Relaxed structures: P6/mmm NbB2(10-11) on P-4m2 InGaAs2(100) [zincblende (110)]

4 cells of NbB2(10-11) on 2 of InGaAs2(100), with [1-210] along [001]; the film is strained by −3.3% and −4.3% in the plane and +1.6% along its normal. The learned potential PET-MAD placed the film on the substrate, for up to three pairs of terminations. DFT then relaxed up to 6 Å on each side of the interface, with the rest of the substrate held and the rest of the film rigid, and the same atoms of each slab alone.

The interface (24 As, 48 B, 12 Ga, 12 In and 24 Nb atoms), relaxed in r2SCAN+rVV10:
120
Lattice="0 5.929 0 -8.2574 0 0 0 0 50.4" pbc="T T F"
As -6.199 4.101 7.167
As -2.07 4.101 7.167
In -4.135 5.509 7.805
In -0.006 5.509 7.805
As -4.128 1.605 9.414
As 0 1.605 9.414
Ga -6.192 2.978 9.367
Ga -2.063 2.978 9.367
As -6.192 4.307 11.482
As -2.064 4.307 11.482
In -8.256 5.923 11.505
In -4.128 5.923 11.505
As -4.129 1.602 13.555
As 0 1.602 13.555
Ga -6.193 2.965 13.555
Ga -2.064 2.965 13.555
In -4.129 0 15.619
In 0 0 15.619
As -6.193 4.327 15.619
As -2.064 4.327 15.619
As -4.129 1.602 17.683
As 0 1.602 17.683
Ga -6.193 2.965 17.683
Ga -2.064 2.965 17.683
In -4.129 0 19.748
In 0 0 19.748
As -6.193 4.327 19.748
As -2.064 4.327 19.748
As -4.129 1.602 21.812
As 0 1.602 21.812
Ga -6.193 2.965 21.812
Ga -2.064 2.965 21.812
In -4.129 0 23.876
In 0 0 23.876
As -6.193 4.327 23.876
As -2.064 4.327 23.876
As -4.104 1.65 25.936
Ga -6.221 2.936 25.907
Ga -1.996 2.967 25.922
As -8.245 1.549 25.979
In -4.133 5.807 27.825
As -6.193 4.284 27.969
As -2.006 4.344 27.952
In -8.191 0.044 28.152
Ga -2.254 2.973 29.979
As -8.178 1.91 30.125
As -3.868 1 30.179
Ga -6.017 3.567 30.359
B -2.843 0.573 31.929
B -7.035 2.023 31.99
B -2.873 3.527 31.968
B -7.056 4.988 31.997
Nb -4.731 2.05 32.444
Nb -4.715 5.002 32.373
Nb -0.558 0.572 32.464
Nb -0.574 3.515 32.467
B -6.489 0.543 32.585
B -2.348 5.021 32.562
B -2.366 2.038 32.686
B -6.528 3.509 32.721
B -5.401 0.557 34.098
B -1.266 2.037 34.127
B -5.401 3.524 34.13
B -1.282 5.005 34.12
Nb -3.056 0.553 34.494
Nb -7.181 2.037 34.543
Nb -3.066 3.525 34.475
Nb -7.189 5.005 34.492
B -0.722 0.556 34.846
B -0.728 3.526 34.843
B -4.847 5.008 34.815
B -4.859 2.039 34.855
B -7.869 0.555 36.248
B -3.738 2.042 36.233
B -7.866 3.524 36.246
B -3.741 5.006 36.24
Nb -5.541 0.556 36.62
Nb -1.41 2.042 36.597
Nb -5.537 3.527 36.64
Nb -1.413 5.006 36.627
B -3.202 0.558 36.97
B -7.331 2.041 36.97
B -3.202 3.523 36.97
B -7.331 5.005 36.97
B -2.11 0.558 38.378
B -6.238 2.041 38.378
B -2.11 3.523 38.378
B -6.238 5.005 38.378
Nb -8.039 0.559 38.73
Nb -3.911 2.041 38.73
Nb -8.039 3.523 38.73
Nb -3.911 5.006 38.73
B -5.708 0.558 39.089
B -1.579 2.041 39.089
B -5.708 3.523 39.089
B -1.579 5.005 39.089
B -4.601 0.558 40.493
B -0.472 2.04 40.493
B -4.601 3.522 40.493
B -0.472 5.004 40.493
Nb -2.27 0.558 40.839
Nb -6.398 2.04 40.839
Nb -2.27 3.523 40.839
Nb -6.398 5.005 40.839
B -8.171 0.558 41.194
B -4.042 2.04 41.194
B -8.171 3.522 41.194
B -4.042 5.005 41.194
B -7.108 0.559 42.84
B -2.979 2.042 42.84
B -7.108 3.524 42.84
B -2.979 5.006 42.84
Nb -4.765 0.558 42.859
Nb -0.637 2.04 42.859
Nb -4.765 3.522 42.859
Nb -0.637 5.005 42.859
B -2.369 0.558 43.287
B -6.498 2.041 43.287
B -2.369 3.523 43.287
B -6.498 5.005 43.287

The strained slab of P6/mmm NbB2(10-11) alone (48 B and 24 Nb atoms), relaxed in r2SCAN+rVV10:
72
Lattice="0 5.929 0 -8.2574 0 0 0 0 25.6" pbc="T T F"
B -2.983 0.566 7.174
B -7.111 2.048 7.174
B -2.983 3.531 7.174
B -7.111 5.013 7.174
B -6.501 0.566 7.559
Nb -0.6 0.566 7.604
Nb -4.729 2.048 7.604
B -2.372 2.048 7.56
B -6.501 3.53 7.56
Nb -0.6 3.53 7.604
Nb -4.729 5.013 7.604
B -2.372 5.013 7.559
B -5.435 0.566 9.261
B -1.306 2.048 9.261
B -5.435 3.53 9.261
B -1.306 5.013 9.261
Nb -3.071 0.566 9.623
Nb -7.2 2.048 9.623
Nb -3.071 3.53 9.623
Nb -7.2 5.013 9.623
B -0.737 0.566 9.957
B -4.866 2.048 9.957
B -0.737 3.53 9.957
B -4.866 5.013 9.957
B -7.876 0.566 11.361
B -3.747 2.048 11.361
B -7.876 3.53 11.361
B -3.747 5.013 11.361
Nb -5.54 0.566 11.742
Nb -1.411 2.048 11.742
Nb -5.54 3.53 11.742
Nb -1.411 5.013 11.742
B -3.211 0.566 12.095
B -7.339 2.048 12.095
B -3.211 3.53 12.095
B -7.339 5.013 12.095
B -2.118 0.566 13.504
B -6.247 2.048 13.504
B -2.118 3.53 13.504
B -6.247 5.013 13.504
Nb -8.048 0.567 13.856
Nb -3.919 2.049 13.856
Nb -8.048 3.531 13.856
Nb -3.919 5.013 13.856
B -5.716 0.566 14.215
B -1.588 2.048 14.215
B -5.716 3.53 14.215
B -1.588 5.013 14.215
B -4.609 0.565 15.619
B -0.481 2.047 15.619
B -4.609 3.53 15.619
B -0.481 5.012 15.619
Nb -2.278 0.566 15.965
Nb -6.407 2.048 15.965
Nb -2.278 3.53 15.965
Nb -6.407 5.012 15.965
B -8.179 0.566 16.32
B -4.051 2.048 16.32
B -8.179 3.53 16.32
B -4.051 5.012 16.32
B -7.116 0.567 17.965
Nb -4.774 0.566 17.984
B -2.987 2.049 17.965
Nb -0.645 2.048 17.984
B -7.116 3.531 17.965
Nb -4.774 3.53 17.984
B -2.987 5.014 17.965
Nb -0.645 5.012 17.984
B -2.378 0.566 18.413
B -6.506 2.048 18.413
B -2.378 3.531 18.413
B -6.506 5.013 18.413

The interface (24 As, 48 B, 12 Ga, 12 In and 24 Nb atoms), relaxed in r2SCAN+rVV10:
120
Lattice="0 5.929 0 -8.2574 0 0 0 0 50.4" pbc="T T F"
As -4.133 1.472 7.039
As -0.004 1.472 7.039
Ga -6.197 2.571 7.808
Ga -2.068 2.571 7.808
In -8.256 0.029 9.274
In -4.128 0.029 9.274
As -6.194 4.346 9.469
As -2.065 4.346 9.469
As -8.255 1.565 11.445
As -4.127 1.565 11.445
Ga -6.191 2.944 11.51
Ga -2.063 2.944 11.51
In -4.129 0 13.546
In 0 0 13.546
As -6.193 4.327 13.546
As -2.064 4.327 13.546
As -4.129 1.602 15.61
As 0 1.602 15.61
Ga -6.193 2.965 15.61
Ga -2.064 2.965 15.61
In -4.129 0 17.675
In 0 0 17.675
As -6.193 4.327 17.675
As -2.064 4.327 17.675
As -4.129 1.602 19.739
As 0 1.602 19.739
Ga -6.193 2.965 19.739
Ga -2.064 2.965 19.739
In -4.129 0 21.803
In 0 0 21.803
As -6.193 4.327 21.803
As -2.064 4.327 21.803
As -4.129 1.602 23.868
As 0 1.602 23.868
Ga -6.193 2.965 23.868
Ga -2.064 2.965 23.868
In -4.107 0.011 25.93
As -6.189 4.35 25.937
As -2.087 4.297 25.925
In -0.036 5.885 25.898
As -0.054 1.584 27.938
Ga -6.226 2.853 27.892
As -4.128 1.602 28
Ga -2.072 3.044 28.064
In -4.373 5.815 29.955
As -2.031 4.504 30.129
In -8.101 0.359 30.24
As -6.131 3.639 30.289
B -4.982 3.369 32.043
B -5.012 0.392 32.152
B -0.937 1.861 32.168
B -0.922 4.818 32.193
Nb -6.836 1.887 32.511
Nb -2.695 0.38 32.615
Nb -2.686 3.367 32.566
Nb -6.855 4.836 32.584
B -4.478 1.89 32.694
B -0.36 3.34 32.736
B -0.388 0.382 32.813
B -4.489 4.827 32.796
B -3.406 1.874 34.249
B -7.525 3.35 34.242
B -7.527 0.389 34.261
B -3.399 4.825 34.26
Nb -5.193 0.391 34.606
Nb -1.054 1.872 34.629
Nb -5.182 3.348 34.646
Nb -1.054 4.829 34.673
B -2.856 0.388 34.976
B -6.975 1.87 34.959
B -2.85 3.348 34.985
B -6.984 4.835 34.989
B -1.739 0.387 36.383
B -5.868 1.866 36.378
B -1.737 3.347 36.383
B -5.866 4.836 36.373
Nb -3.538 4.838 36.747
Nb -7.667 0.388 36.777
Nb -3.539 1.867 36.758
Nb -7.668 3.349 36.758
B -5.331 0.386 37.11
B -1.202 1.868 37.11
B -5.331 3.35 37.11
B -1.202 4.832 37.11
B -4.238 0.386 38.518
B -0.11 1.868 38.518
B -4.238 3.35 38.518
B -0.11 4.832 38.518
Nb -1.911 0.386 38.87
Nb -6.039 1.869 38.87
Nb -1.911 3.351 38.87
Nb -6.039 4.833 38.87
B -7.837 0.386 39.229
B -3.708 1.868 39.229
B -7.837 3.35 39.229
B -3.708 4.833 39.229
B -6.73 0.385 40.633
B -2.601 1.867 40.633
B -6.73 3.35 40.633
B -2.601 4.832 40.633
Nb -4.398 0.386 40.979
Nb -0.27 1.868 40.979
Nb -4.398 3.35 40.979
Nb -0.27 4.832 40.979
B -2.042 0.385 41.334
B -6.171 1.868 41.334
B -2.042 3.35 41.334
B -6.171 4.832 41.334
Nb -6.894 0.386 42.999
B -0.979 0.387 42.98
B -5.108 1.869 42.98
Nb -2.765 1.868 42.999
Nb -6.894 3.35 42.999
B -0.979 3.351 42.98
B -5.108 4.833 42.98
Nb -2.765 4.832 42.999
B -4.498 0.386 43.427
B -0.369 1.868 43.427
B -4.498 3.35 43.427
B -0.369 4.833 43.427
